Relaxed structures from a DFT study of Fe on Zn's site in ZnO (P63mc)

They can include metastable forms, forms that only their symmetry keeps from distorting, and reference structures, such as a clean host or a free molecule. Many lattices were held, and may come from another functional. Learned potentials proposed many of the starting structures, and made any amorphous part.

A supercell with the defect (1 Fe, 70 O and 69 Zn atoms, charge +1, net moment 5 μB), relaxed in HSE06:
140
Lattice="0 11.2078 -5.2115 8.0885 -8.4059 -5.2115 -8.0885 -8.4059 -5.2115" pbc="T T T"
O 0.002 -3.734 -13.664
O 0.064 -9.377 -13.636
Zn -0.001 -7.443 -13.028
Zn -1.614 -4.671 -13.036
Zn 1.618 -4.665 -13.035
Zn -3.229 -1.87 -13.032
Zn 0.001 -1.868 -13.03
Zn 3.234 -1.869 -13.03
O 0.004 -13.066 -11.061
O -1.608 -10.275 -11.059
O 1.618 -10.273 -11.145
O -3.229 -7.475 -11.051
O 0.007 -7.48 -11.061
O 3.229 -7.48 -11.061
O -1.612 -4.674 -11.057
O 1.618 -4.674 -11.059
O 0.003 -1.869 -11.054
O 3.232 -1.869 -11.054
O -1.614 0.937 -11.053
O 4.849 0.936 -11.053
O -3.234 -1.867 -11.042
O -4.851 0.934 -11.044
O 1.618 0.934 -11.044
Zn -4.843 -0.929 -10.464
Zn -0.002 -14.943 -10.428
Zn 1.618 -12.166 -10.414
Zn -1.623 -12.144 -10.42
Zn -0.021 -9.327 -10.412
Zn -1.615 -6.538 -10.425
Zn 1.618 -6.531 -10.418
Zn -3.224 -3.742 -10.433
Zn 0.004 -3.736 -10.426
Zn 3.232 -3.736 -10.426
Zn -1.608 -0.93 -10.431
Zn 1.618 -0.935 -10.42
Zn 4.843 -0.93 -10.431
Zn -6.471 1.877 -10.436
Zn -3.228 1.875 -10.434
Zn 0.002 1.871 -10.418
Zn 3.234 1.871 -10.418
Zn 6.463 1.875 -10.434
O 1.618 -12.131 -8.457
O 0.009 -9.342 -8.456
O 3.226 -9.341 -8.456
O -3.239 -3.734 -8.45
O 6.474 -3.734 -8.45
O -6.471 1.861 -8.454
O -3.24 1.857 -8.451
O 6.476 1.857 -8.451
O -4.855 4.672 -8.452
O -1.614 -12.14 -8.445
O -3.232 -9.338 -8.446
O -4.859 -6.529 -8.45
O -1.615 -6.539 -8.448
O 1.618 -6.536 -8.445
O 4.851 -6.539 -8.448
O -6.471 -3.662 -8.424
O 0 -3.734 -8.447
O 3.236 -3.734 -8.447
O -4.916 -0.972 -8.425
O -1.628 -0.932 -8.448
O 1.618 -0.934 -8.443
O 4.863 -0.932 -8.448
O -0.001 1.868 -8.44
O 3.237 1.868 -8.44
O -1.621 4.668 -8.442
O 1.618 4.67 -8.433
O 4.856 4.668 -8.442
Zn -4.85 -10.271 -7.822
Zn -1.615 -10.272 -7.818
Zn 1.618 -10.273 -7.8
Zn 4.85 -10.272 -7.818
Zn -3.234 -7.47 -7.823
Zn 0.002 -7.469 -7.813
Zn 3.233 -7.469 -7.813
Zn -4.828 -4.685 -7.817
Zn -1.61 -4.673 -7.819
Zn 1.618 -4.667 -7.813
Zn 4.845 -4.673 -7.819
Fe -6.471 -1.868 -7.829
Zn -3.208 -1.881 -7.815
Zn 0.001 -1.868 -7.818
Zn 3.234 -1.868 -7.818
Zn 6.443 -1.882 -7.816
Zn -1.615 0.936 -7.817
Zn 1.618 0.933 -7.818
Zn 4.85 0.936 -7.817
Zn -4.852 0.963 -7.817
Zn -3.239 3.735 -7.825
Zn -0.003 3.735 -7.819
Zn 3.239 3.735 -7.819
Zn -1.624 6.536 -7.82
Zn 1.618 6.539 -7.825
O -6.471 -7.466 -5.845
O -3.236 -7.466 -5.844
O 0.001 -7.472 -5.837
O 3.235 -7.472 -5.837
O 6.471 -7.466 -5.844
O -4.857 -4.66 -5.849
O -1.619 -4.668 -5.84
O 1.618 -4.67 -5.833
O 4.855 -4.668 -5.841
O -3.245 -1.869 -5.847
O -0.004 -1.87 -5.839
O 3.24 -1.87 -5.839
O -1.624 0.931 -5.84
O 1.618 0.93 -5.838
O -3.241 3.731 -5.846
O 0 3.735 -5.829
O 3.236 3.735 -5.829
O -1.619 6.538 -5.83
O 1.618 6.538 -5.823
O -0.002 9.34 -5.832
Zn 1.618 4.66 -5.252
Zn -0.009 7.477 -5.253
Zn -4.852 -6.537 -5.217
Zn -1.616 -6.537 -5.213
Zn 1.618 -6.537 -5.207
Zn 4.851 -6.537 -5.213
Zn -3.23 -3.739 -5.208
Zn 0 -3.737 -5.208
Zn 3.235 -3.737 -5.209
Zn -4.832 -0.921 -5.2
Zn -1.616 -0.936 -5.212
Zn 1.618 -0.94 -5.215
Zn 4.852 -0.936 -5.212
Zn -3.238 1.869 -5.213
Zn -0.002 1.857 -5.221
Zn 3.238 1.858 -5.221
Zn -1.629 4.664 -5.222
O -3.239 -3.734 -3.233
O -0.003 -3.737 -3.223
O 3.238 -3.737 -3.224
O -1.621 -0.932 -3.234
O 1.618 -0.936 -3.232
O 0.005 1.877 -3.238
Zn -0.003 -1.865 -2.611
Zn -1.619 0.936 -2.612
Zn 1.618 0.93 -2.612
Zn -0.025 3.72 -2.606
